Relaxed surfaces of MgBi2O6 (I4/m)

Miller indices refer to the conventional cell with roughly a = 10.8 Å, c = 9.8 Å. A slab's termination, or an adsorbate's site, needn't be the most stable one. Unless it was free, the lattice is the bulk crystal's, which may come from another functional.

A (312) slab (32 Bi, 16 Mg and 96 O atoms), relaxed in r2SCAN:
144
Lattice="9.0771 0 0 1.364 22.4696 0 0 0 25.6" pbc="T T F"
O 6.561 20.452 7.177
O 10.422 22.323 7.203
O 1.301 21.047 7.347
O 9.773 15.454 7.399
Bi 9.663 10.283 7.606
O 7.424 12.411 7.602
O 4.358 22.388 7.687
O 3.564 4.423 7.784
Bi 5.259 6.343 7.77
Mg 8.387 14.106 7.859
O 3.611 7.705 7.999
O 6.284 8.179 8.037
O 0.506 8.249 8.054
Bi 2.325 1.967 8.229
Mg 4.706 9.353 8.187
O 0.049 0.526 8.368
O 4.123 3.248 8.485
Bi 4.976 20.672 8.493
O 2.46 10.075 8.604
O 1.718 18.2 8.646
Bi 8.219 20.466 8.576
O 7.41 15.665 8.676
Bi 9.236 16.858 8.714
O 4.774 18.612 8.932
O 7.939 18.441 9.09
O 8.369 10.296 9.24
Mg 7.851 8.284 9.358
O 5.297 10.716 9.404
O 1.49 3.554 9.543
Bi 2.142 8.17 9.495
Bi 7.09 11.945 9.565
Mg 3.251 4.66 9.764
O 4.927 5.851 9.781
O 8.604 13.423 9.834
O 3.209 20.624 9.768
O 6.52 20.633 9.899
O 7.833 6.253 9.996
O 1.983 6.177 10.058
O 2.207 1.069 10.187
Bi 3.069 18.583 10.212
O 9.383 20.957 10.339
O 5.917 13.561 10.407
Mg 2.027 22.145 10.37
Mg 6.396 18.633 10.582
Bi 7.428 14.995 10.662
O 9.202 16.175 10.675
O 9.559 8.272 10.802
O 6.423 8.352 10.928
O 3.078 16.568 10.891
O 3.501 8.677 11.064
O 6.216 16.616 11.117
O 8.814 1.393 11.324
Bi 1.433 2.65 11.395
Bi 6.192 6.298 11.364
Bi 9.431 6.266 11.439
Bi 5.195 9.96 11.397
O 3.247 3.772 11.582
O 6.817 11.283 11.581
O 1.512 18.597 11.66
O 4.616 18.679 11.701
O 6.195 4.249 11.936
O 9.325 4.273 12.057
O 4.15 11.628 12.232
Mg 1.355 16.61 12.203
O 7.605 19.019 12.218
Bi 9.395 20.202 12.275
Bi 4.574 16.702 12.418
O 1.99 21.5 12.396
Mg 5.733 12.986 12.463
O 7.383 14.219 12.606
O 4.577 6.312 12.718
O 7.778 6.347 12.758
O 1.299 14.552 12.842
O 4.5 14.588 12.882
O 1.694 6.68 12.994
Mg 3.345 7.914 13.137
Bi 4.503 4.198 13.182
O 8.452 21.869 13.204
Bi 8.759 0.698 13.325
O 1.472 1.88 13.382
Mg 7.722 4.289 13.397
O 4.927 9.271 13.368
O 8.829 16.627 13.543
O 2.882 16.65 13.664
O 4.462 2.22 13.899
O 7.565 2.302 13.94
O 2.26 9.616 14.019
O 5.83 17.127 14.018
Bi 3.882 10.939 14.203
Bi 2.885 14.602 14.236
Bi 8.723 14.633 14.161
Bi 7.644 18.25 14.205
O 9.341 19.506 14.276
O 2.861 4.283 14.483
O 5.576 12.222 14.536
O 5.999 4.332 14.709
O 2.654 12.548 14.672
O 8.595 12.627 14.798
O 8.952 4.724 14.925
Bi 1.649 5.904 14.938
Mg 2.681 2.267 15.018
O 3.16 7.338 15.193
Mg 8.415 21.224 15.23
O 10.135 22.411 15.261
Bi 6.009 2.317 15.388
O 6.87 19.831 15.413
O 7.095 14.722 15.542
O 1.244 14.647 15.604
O 2.557 0.266 15.701
O 5.869 0.276 15.832
O 0.473 7.477 15.766
O 4.15 15.049 15.819
Mg 5.826 16.239 15.836
Bi 1.987 8.955 16.035
Bi 6.935 12.729 16.105
O 7.587 17.345 16.057
O 3.78 10.183 16.196
Mg 1.226 12.615 16.242
O 0.708 10.603 16.36
O 1.138 2.459 16.51
O 4.303 2.287 16.668
Bi 8.919 4.041 16.886
O 1.667 5.234 16.925
Bi 0.858 0.433 17.024
O 7.359 2.699 16.954
O 6.617 10.825 16.996
Bi 4.101 0.228 17.107
O 4.954 17.651 17.115
O 9.028 20.373 17.232
Mg 4.371 11.547 17.413
Bi 6.752 18.932 17.371
O 8.572 12.651 17.546
O 2.793 12.72 17.563
O 5.466 13.194 17.601
Mg 0.69 6.793 17.741
Bi 3.818 14.556 17.83
O 5.514 16.477 17.816
O 6.083 20.981 17.913
O 1.653 8.488 17.999
Bi 8.491 10.617 17.994
O 8.382 5.445 18.201
O 9.14 22.322 18.253
O 2.516 0.447 18.423
O 9.097 21.046 18.397

A (110) slab (16 Bi, 8 Mg and 48 O atoms), relaxed in r2SCAN:
72
Lattice="9.0771 0 0 -3.8565 8.2171 0 0 0 28.9704" pbc="T T F"
O -2.183 5.2 7.146
O -0.414 7.984 7.146
O 4.992 2.595 7.156
Bi 4.736 0.806 8.212
Bi 6.503 3.587 8.212
Mg -0.806 6.279 8.212
O 6.621 1.56 8.977
O -0.712 4.285 9.069
O 1.039 7.041 9.069
O 0.515 1.586 9.627
O 2.255 4.334 9.626
O 4.003 7.077 9.627
O -1.954 7.008 9.736
O 3.632 1.561 9.781
O 5.35 4.266 9.781
Mg 7.838 0.787 10.497
Bi 0.527 3.509 10.528
Bi 2.268 6.249 10.528
Bi 2.015 0.638 10.807
Mg 3.764 3.376 10.828
Bi 5.499 6.122 10.807
O -1.112 2.602 11.528
O 2.393 8.118 11.528
O 0.65 5.354 11.584
O 2.026 2.538 11.713
O 3.784 5.304 11.713
O -3.539 8.015 11.73
O 5.025 2.574 12.221
O -2.28 5.294 12.214
O -0.541 8.032 12.214
Bi 5.066 0.63 13.084
Bi 6.803 3.364 13.084
Mg -0.534 6.106 13.059
O 6.724 1.495 14.062
O -0.63 4.24 14.066
O 1.115 6.986 14.066
O 4.106 1.231 14.905
O 5.85 3.977 14.905
O -1.503 6.722 14.909
Mg 5.754 2.111 15.912
Bi -1.582 4.853 15.887
Bi 0.155 7.587 15.887
O 0.196 5.643 16.75
O 5.761 0.185 16.756
O 7.501 2.923 16.756
O 8.759 0.202 17.24
O 1.437 2.913 17.258
O 3.194 5.679 17.258
O 2.828 0.099 17.442
O 4.571 2.863 17.386
O 6.333 5.616 17.442
Mg 1.457 4.841 18.142
Bi -0.279 2.095 18.163
Bi 3.206 7.579 18.163
Bi 2.952 1.968 18.443
Bi 4.693 4.709 18.443
Mg -2.618 7.43 18.473
O 7.174 1.209 19.234
O -0.13 3.951 19.189
O 1.588 6.656 19.189
O 1.217 1.14 19.344
O 2.965 3.883 19.345
O 4.705 6.631 19.344
O 4.181 1.176 19.902
O 5.933 3.933 19.902
O -1.4 6.657 19.994
Mg 6.026 1.938 20.759
Bi -1.283 4.63 20.758
Bi 0.484 7.411 20.758
O 5.635 0.233 21.825
O 7.403 3.017 21.825
O 0.229 5.622 21.814

A (310) slab (24 Bi, 12 Mg and 72 O atoms), relaxed in r2SCAN:
108
Lattice="9.7352 0 0 -4.8676 17.1318 0 0 0 24.5543" pbc="T T F"
O 4.868 15.738 6.228
O -3.763 16.051 6.959
O 3.763 16.051 6.959
O 4.868 6.7 7.723
O -1.648 6.879 7.792
O 1.648 6.879 7.792
O 0 11.902 7.865
O -3.262 12.014 7.997
O 3.262 12.014 7.997
O 3.327 9.379 8.401
O 6.408 9.379 8.401
Bi -1.66 10.633 8.407
Bi 1.66 10.633 8.407
O 0 9.303 8.499
Mg 4.868 10.681 8.468
Bi -1.667 16.271 8.45
Bi 1.667 16.271 8.45
Mg 4.868 16.227 8.735
Mg 0 7.246 8.902
Bi 3.236 7.231 8.913
Bi 6.5 7.231 8.913
O -1.618 14.324 9.204
O 1.618 14.324 9.204
O 4.868 14.321 9.218
O 0 16.838 9.633
O -3.247 16.886 9.643
O 3.247 16.886 9.643
Bi -3.237 13.091 9.845
Bi 3.237 13.091 9.845
Mg 0 13.114 9.851
O 4.868 7.757 10.217
O -1.609 11.751 10.181
O 1.609 11.751 10.181
O 4.868 11.782 10.233
O 3.235 5.547 10.349
O 6.501 5.547 10.349
O 0 5.57 10.306
O -1.68 7.838 10.374
O 1.68 7.838 10.374
O 3.218 1.755 11.142
O 6.518 1.755 11.142
O 0 1.725 11.2
Bi -1.623 6.13 11.53
Bi 1.623 6.13 11.53
Mg 4.868 6.115 11.531
Mg 4.868 0.433 11.558
Bi 1.63 0.452 11.666
Bi 8.105 0.452 11.666
O -3.256 13.881 11.738
O 0 13.884 11.728
O 3.256 13.881 11.738
O 4.868 16.315 12.12
O -1.614 16.358 12.096
O 1.614 16.358 12.096
O 4.868 4.244 12.434
O 1.614 4.2 12.458
O 8.121 4.2 12.458
O 0 6.674 12.826
O 3.256 6.678 12.817
O 6.479 6.678 12.817
Bi 3.237 2.974 12.888
Bi 6.498 2.974 12.888
Mg 0 2.993 12.996
Bi -1.623 14.428 13.024
Bi 1.623 14.428 13.024
Mg 4.868 14.444 13.024
O 1.65 1.671 13.412
O 4.868 1.701 13.354
O 8.085 1.671 13.412
O -1.68 12.72 14.18
O 1.68 12.72 14.18
O -3.235 15.011 14.205
O 0 14.989 14.248
O 3.235 15.011 14.205
O 4.868 8.776 14.321
O 4.868 12.801 14.337
O -1.609 8.807 14.374
O 1.609 8.807 14.374
Mg 0 7.444 14.703
Bi 3.237 7.467 14.709
Bi 6.498 7.467 14.709
O 0 3.72 14.921
O 3.247 3.672 14.911
O 6.489 3.672 14.911
O -1.618 6.234 15.35
O 1.618 6.234 15.35
O 4.868 6.237 15.337
Bi -3.236 13.327 15.641
Bi 3.236 13.327 15.641
Mg 0 13.313 15.653
Mg 4.868 4.331 15.82
Bi 1.667 4.287 16.104
Bi 8.068 4.287 16.104
Bi -1.66 9.925 16.147
Bi 1.66 9.925 16.147
Mg 4.868 9.877 16.087
O 0 11.256 16.055
O 3.327 11.179 16.153
O 6.408 11.179 16.153
O 3.262 8.545 16.558
O 6.473 8.545 16.558
O 0 8.656 16.689
O -1.648 13.679 16.762
O 1.648 13.679 16.762
O 4.868 13.859 16.831
O 3.763 4.507 17.596
O 5.972 4.507 17.596
O 4.868 4.82 18.326

A (121) slab (24 Bi, 12 Mg and 72 O atoms), relaxed in r2SCAN:
108
Lattice="9.0771 0 0 1.2463 14.5128 0 0 0 27.2225" pbc="T T F"
O 7.343 13.049 6.846
O 6.913 11.843 7.138
O 3.525 4.413 7.247
O 9.356 8.782 7.501
Mg 3.157 6.286 7.581
O 5.989 9.408 7.747
Mg 7.922 10.113 7.786
O 7.674 1.355 8.315
O 3.108 11.171 8.3
O 4.934 6.344 8.368
Bi 8.877 13.753 8.401
O 9.015 11.522 8.656
Bi 4.777 4.135 8.768
O 4.855 2.083 8.902
O 7.774 6.565 8.883
O 1.897 6.559 8.964
Bi 5.02 10.917 9.101
Bi 6.121 7.833 9.225
Bi 9.361 7.974 9.317
O 1.513 13.535 9.601
O 6.627 3.949 9.737
O 7.659 9.172 9.782
Bi 1.679 11.4 9.772
O 4.551 9.011 9.916
Bi 6.587 1.792 10.048
O 1.581 9.353 10.238
O 7.899 14.168 10.213
O 0.477 4.18 10.343
O 3.613 4.351 10.447
Mg 7.804 5.389 10.638
Bi 1.959 5.618 10.882
O 6.203 6.646 11.025
O 9.355 6.834 11.114
O 3.342 11.249 11.146
O 8.301 1.555 11.297
Mg 3.221 9.065 11.4
Mg 9.61 13.994 11.546
O 3.248 7.035 11.66
O 9.808 11.909 11.651
O 2.219 1.832 11.782
O 5.407 1.972 11.793
Bi 0.488 3.007 12.107
Mg 3.774 3.281 12.24
O 7.948 4.31 12.484
O 2.005 4.439 12.613
O 4.951 8.937 12.644
Bi 5.067 6.819 12.731
O 2.276 13.801 12.738
O 5.016 4.697 13.028
Bi 2.317 11.71 13.012
O 2.332 9.617 13.212
O 5.241 14.042 13.213
O 8.432 14.146 13.224
Bi 2.282 0.729 13.59
Bi 5.549 0.937 13.632
O 0.645 2.033 13.998
O 3.836 2.136 14.009
O 6.746 6.562 14.01
Bi 6.76 4.468 14.21
O 4.061 11.482 14.194
O 6.802 2.377 14.484
Bi 4.01 9.359 14.491
O 4.127 7.242 14.578
O 7.072 11.74 14.609
O 1.129 11.868 14.739
Mg 5.303 12.897 14.983
Bi 8.59 13.172 15.115
O 3.67 14.207 15.43
O 6.858 14.346 15.44
O 8.346 4.27 15.571
O 5.829 9.144 15.563
Mg 8.544 2.185 15.676
Mg 5.856 7.114 15.823
O 8.607 0.111 15.926
O 5.735 4.929 16.077
O 8.799 9.345 16.108
O 2.874 9.532 16.198
Bi 7.118 10.561 16.34
Mg 1.273 10.79 16.585
O 5.464 11.827 16.775
O 8.6 11.999 16.879
O 1.178 2.011 17.009
O 7.496 6.826 16.984
Bi 2.49 14.387 17.175
O 4.526 7.168 17.307
Bi 7.399 4.779 17.45
O 1.418 7.007 17.44
O 2.45 12.23 17.485
O 7.564 2.643 17.621
Bi 8.793 8.205 17.905
Bi 2.956 8.346 17.998
Bi 4.057 5.261 18.122
O 1.303 9.613 18.339
O 7.18 9.62 18.258
O 4.222 14.096 18.32
Bi 4.3 12.044 18.454
O 9.139 4.657 18.567
Bi 9.277 2.426 18.821
O 0.157 0.311 18.907
O 5.969 5.008 18.922
O 4.143 9.835 18.854
Mg 1.155 6.066 19.436
O 3.088 6.771 19.475
Mg 5.92 9.893 19.641
O 8.798 7.397 19.722
O 5.552 11.766 19.976
O 2.164 4.336 20.085
O 1.734 3.13 20.376

A (211) slab (24 Bi, 12 Mg and 72 O atoms), relaxed in r2SCAN:
108
Lattice="9.0771 0 0 -1.2463 14.5128 0 0 0 28.7281" pbc="T T F"
O 6.012 0.545 7.467
O 7.119 8.604 7.596
O 4.742 0.945 7.747
O 0.849 11.212 8.237
Mg -0.69 10.026 8.279
O 3.994 11.655 8.625
Bi 7.467 13.53 8.671
O 7.089 11.456 8.773
Mg 3.994 13.707 8.778
O 2.249 1.457 9.017
O 4.944 6.576 8.966
Bi 4.088 2.616 9.247
Bi 6.553 7.816 9.324
O 5.786 3.817 9.598
Bi 2.183 11.249 9.729
O 2.365 13.384 9.829
O 5.688 13.467 9.797
O -0.718 8.846 9.865
O 2.245 9.156 10.107
O 5.362 9.246 10.216
Bi 5.475 11.344 10.161
O 3.182 4.158 10.378
O -0.534 13.641 10.412
Bi 2.435 0.328 10.749
Bi 4.91 5.39 10.703
O 4.14 1.567 11.043
O 6.715 6.527 11.013
O 0.694 11.081 11.295
O 3.744 11.111 11.281
Bi 0.599 8.983 11.439
O 0.571 6.861 11.583
Mg 3.801 8.965 11.564
O 3.714 6.839 11.668
O 6.787 11.396 11.798
O 1.485 1.824 11.947
Mg -0.499 12.499 12.139
Mg 3.147 3.104 12.293
O 4.873 4.255 12.517
O 1.121 13.814 12.567
Mg 7.902 6.628 12.734
O 8.043 8.726 12.753
O 2.149 8.714 12.853
O 7.892 4.527 13.014
Bi 2.098 6.597 13.023
O 1.948 4.492 13.167
O 5.067 9.053 13.186
O 7.587 14.023 13.357
Bi 6.813 10.202 13.558
Bi 1.387 0.784 13.773
O 3.12 1.95 14.045
O 6.287 6.416 14.049
O -0.63 11.469 13.954
Bi 6.149 4.306 14.179
O 0.39 6.417 14.285
O 6.076 2.228 14.443
Bi 0.318 4.339 14.549
O 0.18 2.228 14.679
O 3.347 6.695 14.683
O 5.85 11.688 14.774
Bi 5.08 7.861 14.956
Bi 7.484 12.955 15.17
O 6.711 9.135 15.371
O 0.153 14.105 15.542
O 4.518 4.152 15.561
Bi 4.369 2.048 15.705
O 7.652 4.117 15.714
O 3.071 14.444 15.875
Mg 7.642 2.017 15.995
O 6.254 14.432 15.975
O 1.594 4.389 16.211
O 4.099 9.343 16.162
Mg 3.32 5.541 16.435
Mg 5.72 10.659 16.59
O 4.981 6.821 16.781
O 7.511 11.762 16.931
O 2.753 1.806 17.06
O 5.896 1.784 17.145
Mg 1.419 14.193 17.164
Bi 4.621 14.175 17.289
O 1.476 12.047 17.447
O 4.527 12.076 17.433
O 8.829 2.118 17.715
O 2.327 7.078 17.685
Bi 1.557 3.255 18.025
Bi 4.032 8.317 17.979
O 3.284 4.487 18.35
O 5.754 9.516 18.316
O -0.142 13.911 18.513
Bi -0.255 11.814 18.567
O 2.976 14.002 18.621
O -0.468 9.69 18.932
O 2.856 9.774 18.899
O 5.939 14.312 18.863
Bi 3.037 11.909 18.999
O 0.681 4.828 19.13
Bi 8.991 0.829 19.404
Bi 2.379 6.029 19.481
O 4.218 7.187 19.711
O 1.523 2.069 19.763
Mg 1.227 9.451 19.95
O 7.209 11.701 19.955
Bi 6.831 9.627 20.057
O 1.227 11.503 20.103
Mg 5.91 13.132 20.449
O 4.371 11.945 20.491
O 1.724 7.7 20.981
O 8.425 0.041 21.132
O 0.455 8.1 21.261

A (321) slab (32 Bi, 16 Mg and 96 O atoms), relaxed in r2SCAN:
144
Lattice="9.0771 0 0 3.9743 21.925 0 0 0 28.9192" pbc="T T F"
O 5.797 21.722 7.266
Mg 3.116 1.068 8.174
O 3.77 19.334 8.167
O 4.659 2.242 8.339
O 8.599 6.211 8.322
O 7.342 6.574 8.692
O 7.808 2.631 8.812
Bi 5.259 20.623 8.823
O 1.835 2.393 8.933
Bi 2.204 4.463 9.193
O 11.274 16.747 9.181
Mg 7.814 4.636 9.338
O 7.073 21.534 9.516
Bi 5.993 2.044 9.817
Bi 3.494 18.075 9.829
O 10.035 21.84 9.848
O 4.052 21.871 9.947
O 4.853 6.869 9.997
O 9.533 14.246 10.118
Bi 9.29 2.038 10.262
O 6.169 4.131 10.282
O 9.506 4.191 10.29
O 5.373 19.047 10.275
Bi 6.699 7.97 10.473
Mg 10.912 15.564 10.799
O 3.284 4.297 10.926
O 8.365 19.325 10.906
O 8.363 9.128 11.04
O 11.469 19.36 11.005
O 7.497 11.989 11.059
Bi 8.378 21.437 11.108
O 4.489 1.603 11.315
O 7.561 1.637 11.332
O 3.677 16.561 11.327
Mg 11.573 21.432 11.289
Bi 5.02 5.42 11.465
Bi 9.127 13.121 11.681
O 1.516 1.802 11.891
O 5.769 9.254 11.876
O 6.664 16.793 11.873
O 6.73 6.568 12.012
O 9.759 16.761 11.998
Mg 6.616 18.882 11.978
O 11 14.044 12.261
Bi 9.87 18.847 12.317
O 6.729 20.94 12.327
Mg 3.314 2.844 12.41
Bi 7.473 10.442 12.45
O 9.903 20.958 12.499
O 4.892 14.245 12.765
O 4.075 6.643 12.943
O 12.848 21.192 12.882
O 4.96 4.048 13.045
O 9.31 11.463 12.997
O 8.02 14.251 13.008
Bi 4.921 16.329 12.973
O 5.024 18.44 13.223
Bi 1.553 0.318 13.416
Bi 8.146 16.323 13.355
Mg 5.722 7.855 13.528
O 8.186 18.42 13.515
O 3.157 11.691 13.623
O 6.315 11.642 13.757
O 2.362 4.079 13.914
Bi 3.15 13.788 13.903
O 11.168 18.591 13.914
O 3.216 1.468 13.999
O 7.465 8.914 13.961
Mg 6.416 13.713 14.224
O 3.298 15.883 14.271
O 6.41 15.858 14.444
Bi 3.833 19.674 14.395
Bi 3.998 5.261 14.524
O 10.498 9.078 14.475
O 4.533 9.052 14.648
Mg 10.492 11.222 14.695
O 0.64 1.542 14.92
O 5.739 6.344 15.005
Bi 4.68 11.147 15.017
O 9.443 16.021 14.958
O 5.469 20.856 15.005
O 10.593 13.293 15.162
O 4.674 13.244 15.297
O 8.722 6.515 15.405
Mg 11.186 17.08 15.391
Bi 2.304 2.692 15.503
Bi 8.762 8.612 15.564
O 2.807 6.495 15.696
Bi 2.91 8.606 15.946
O 8.888 10.684 15.911
O 7.598 13.472 15.922
O 11.948 20.887 15.874
O 4.06 3.743 16.037
O 3.756 18.292 15.976
O 2.938 10.69 16.155
O 7.005 3.977 16.42
Mg 0.542 0.166 16.509
Bi 9.435 14.494 16.469
O 1.102 3.995 16.592
Bi 7.038 6.088 16.602
O 5.908 10.891 16.658
Mg 1.215 6.053 16.942
O 7.149 8.175 16.921
O 10.178 18.367 16.908
O 2.341 1.208 17.028
O 10.243 8.142 17.046
O 11.139 15.681 17.043
Bi 7.781 11.814 17.238
Bi 11.888 19.515 17.454
O 5.373 1.373 17.587
O 8.445 1.407 17.605
Mg 5.335 3.503 17.63
O 4.153 8.374 17.592
Bi 8.53 3.498 17.811
O 5.439 5.575 17.914
O 9.411 12.947 17.861
O 8.545 15.807 17.879
O 8.543 5.611 18.013
O 4.547 20.638 17.993
Mg 5.996 9.371 18.12
Bi 10.209 16.965 18.447
O 2.458 5.888 18.645
O 7.402 20.744 18.629
O 10.739 20.805 18.637
Bi 3.643 0.972 18.658
O 7.375 10.69 18.801
O 12.055 18.066 18.922
O 3.779 3.064 18.973
Bi 6.941 0.966 19.102
O 6.873 3.095 19.071
Bi 4.337 6.86 19.09
O 0.757 3.401 19.403
Mg 9.094 20.299 19.581
O 5.634 8.189 19.738
Bi 5.627 20.472 19.727
O 2.021 0.617 19.986
O 5.125 0.379 20.108
Bi 2.572 4.312 20.096
O 9.566 18.361 20.227
O 8.274 0.768 20.581
O 8.309 18.725 20.598
Mg 0.741 1.942 20.745
O 4.061 5.601 20.753
O 2.034 3.213 21.653

A (100) slab (16 Bi, 8 Mg and 48 O atoms), relaxed in r2SCAN with the first 21 atoms held:
72
Lattice="9.7352 0 0 0 10.8351 0 0 0 25.2951" pbc="T T F"
O 3.244 9.141 10.834
O 6.491 9.141 10.834
O 0 9.167 10.839
Mg 0 7.037 11.32
Bi 3.245 7.051 11.301
Bi 6.49 7.051 11.301
O 0 2.265 11.435
O 3.244 2.269 11.409
O 6.491 2.269 11.409
O 0 4.989 11.36
O 3.247 4.962 11.367
O 6.488 4.962 11.367
Bi 1.622 3.616 11.47
Mg 4.868 3.635 11.483
Bi 8.113 3.616 11.47
O 1.621 7.154 12.648
O 8.115 7.154 12.648
O 4.868 7.161 12.674
O 4.868 3.675 13.532
O 1.621 3.681 13.559
O 8.115 3.681 13.559
O 2.886 10.451 7.137
O 3.631 0.691 7.312
O 3.247 9.376 8.032
O 0.07 9.03 8.087
O 6.521 9.173 8.106
O 4.968 3.011 9.149
O 8.19 0.445 9.293
Bi 3.239 1.711 9.329
Bi 8.088 9.077 9.312
O 1.556 0.442 9.434
O 1.604 3.116 9.374
O 8.101 3.072 9.367
Mg 4.978 9.188 9.418
Bi 6.526 1.636 9.467
Mg 0.011 1.726 9.479
Bi 1.567 9.175 9.508
O 4.928 0.367 9.735
O 1.647 7.071 9.945
O 4.85 7.065 9.935
O 8.12 7.02 9.977
O 0.054 8.624 14.63
O 3.208 8.629 14.625
Bi 1.616 7.186 14.699
Mg 4.875 7.267 14.749
Bi 8.113 7.313 14.745
O 3.282 5.908 14.792
O 9.714 5.878 14.804
Bi 3.24 3.824 14.929
Bi 6.493 3.866 14.872
O 6.479 5.935 14.853
Mg 0.013 3.855 14.963
O 6.502 1.711 15.114
O 6.475 8.598 15.085
O 3.186 1.761 15.695
O 0.092 1.775 15.781
O 4.895 3.735 16.247
O 8.076 3.718 16.228
O 1.66 3.916 16.248
Mg 5.01 1.567 16.528
Bi 7.935 1.565 16.604
Mg 0.068 9.169 16.609
Bi 3.231 9.183 16.616
O 1.634 7.786 16.747
O 8.344 7.67 16.795
O 4.637 7.722 16.882
O 8.278 10.399 16.876
O 4.735 10.5 17.01
Bi 1.691 1.863 17.144
O 1.638 10.427 17.057
Bi 6.558 8.906 17.247
O 6.483 1.662 17.939

A (103) slab (32 Bi, 16 Mg and 96 O atoms), relaxed in r2SCAN with the first 50 atoms held:
144
Lattice="10.8351 0 0 -5.4176 16.9659 0 0 0 25.9372" pbc="T T F"
O 7.112 5.036 10.51
Mg 9.052 0.845 10.95
Bi 3.616 6.487 10.946
Bi -1.802 12.143 10.946
O 1.743 1.986 11.291
O 7.154 7.615 11.285
O 1.736 13.271 11.282
O 9.092 2.808 11.537
O 3.681 8.488 11.547
O -1.736 14.144 11.543
Mg 1.783 3.948 11.879
Bi 7.22 9.617 11.883
Bi 1.802 15.272 11.883
O -1.668 5.417 12.319
O 3.723 11.068 12.317
O -1.694 16.723 12.318
Bi 1.633 0.205 12.451
O 7.687 0.308 12.483
O 10.38 0.269 12.469
O 4.989 5.917 12.469
Mg 7.037 5.879 12.457
O 2.265 5.988 12.49
Bi 1.633 11.516 12.452
O -3.149 11.619 12.482
O -0.456 11.578 12.472
O -2.265 9.185 13.447
O 0.456 3.595 13.465
O 3.149 3.554 13.455
Bi 9.202 3.658 13.485
Mg 3.798 9.294 13.48
O 5.847 9.256 13.469
O 0.456 14.904 13.469
O 3.149 14.865 13.454
Bi -1.633 14.968 13.486
O 7.112 4.105 13.62
O 1.668 9.756 13.618
O -3.723 15.416 13.619
Bi 3.616 5.556 14.054
Mg -1.783 11.225 14.058
Bi 3.616 16.867 14.054
O 1.736 1.029 14.394
O 7.154 6.685 14.39
O 1.743 12.365 14.4
O -1.743 13.187 14.646
O 9.099 1.902 14.655
O 3.681 7.558 14.652
Bi 1.802 3.03 14.992
Bi 7.22 8.686 14.991
Mg 1.783 14.328 14.988
O 3.723 10.137 15.427
O 6.354 9.151 7.128
O 3.087 5.699 7.242
O 6.086 10.516 7.164
Bi 3.565 11.193 7.209
Bi -1.727 16.773 7.221
O 0.305 5.467 7.319
O 0.437 16.405 7.273
O 7.337 6.15 7.398
O 3.343 16.496 7.397
O 1.561 0.168 7.526
O 1.4 11.585 7.473
O 1.387 13.045 7.52
Mg -1.591 5.598 7.571
Bi 9.353 1.665 7.76
Bi -1.319 13.105 7.783
Mg 3.54 7.409 8.053
O 7.282 8.898 8.118
O 1.745 2.921 8.186
O 3.536 9.398 8.296
O -1.765 15.004 8.415
O 9.087 3.801 8.479
Bi 1.762 4.948 8.637
Bi 1.822 16.378 8.739
Mg 7.101 10.724 8.95
O 3.758 0.678 9.107
O 3.701 11.966 9.118
O -2.911 12.474 9.088
O 7.792 1.331 9.231
Bi 1.675 1.195 9.327
Bi 7.07 6.723 9.298
O -1.643 6.481 9.402
O 4.998 7.021 9.371
O 10.431 1.205 9.472
O 2.223 6.995 9.494
Mg 1.638 12.413 9.451
O -0.329 12.531 9.518
O 3.163 4.546 10.289
O -2.308 10.163 10.327
O 0.449 15.788 10.318
O 3.128 15.76 10.321
Mg -1.619 15.902 10.34
O 0.495 4.557 10.375
Bi 9.26 4.587 10.389
Bi 3.743 10.2 10.38
O 5.816 10.246 10.369
O 1.693 10.65 10.502
O -3.691 16.371 10.515
O 9.142 4.523 15.435
O -1.726 15.768 15.423
Bi 1.576 10.586 15.548
O 5.019 4.927 15.568
O 2.308 5.01 15.61
Bi 7.092 4.973 15.557
O -3.163 10.627 15.649
O -0.495 10.616 15.562
Mg -3.799 16.237 15.597
O 2.29 16.379 15.616
O 4.968 16.351 15.619
O 0.329 2.642 16.419
O -2.223 8.178 16.444
Mg 9.197 2.76 16.486
O 1.643 8.692 16.535
O 0.404 13.968 16.465
O 5.838 8.152 16.566
Bi 3.765 8.45 16.639
Bi -1.675 13.978 16.61
O 3.044 13.842 16.706
O 2.911 2.699 16.849
O 7.134 3.207 16.819
O -3.758 14.495 16.83
Mg 3.734 4.449 16.987
Bi 3.595 15.761 17.199
Bi -1.762 10.225 17.3
O 1.765 0.169 17.523
O 1.748 11.372 17.458
O 7.299 5.775 17.641
O 3.553 6.275 17.819
O -1.745 12.253 17.751
Mg 7.295 7.764 17.884
Bi 1.319 2.068 18.154
Bi 1.482 13.508 18.177
O 9.448 2.128 18.417
Mg 1.591 9.575 18.366
O -1.561 15.005 18.412
O 9.435 3.588 18.465
O 3.498 9.023 18.539
O 2.075 15.643 18.54
O -0.305 9.706 18.618
Bi 7.27 3.98 18.728
O 7.748 9.474 18.696
Bi -3.691 15.366 18.716
O 4.98 15.734 18.664
O 4.749 4.657 18.774
O 4.481 6.022 18.809
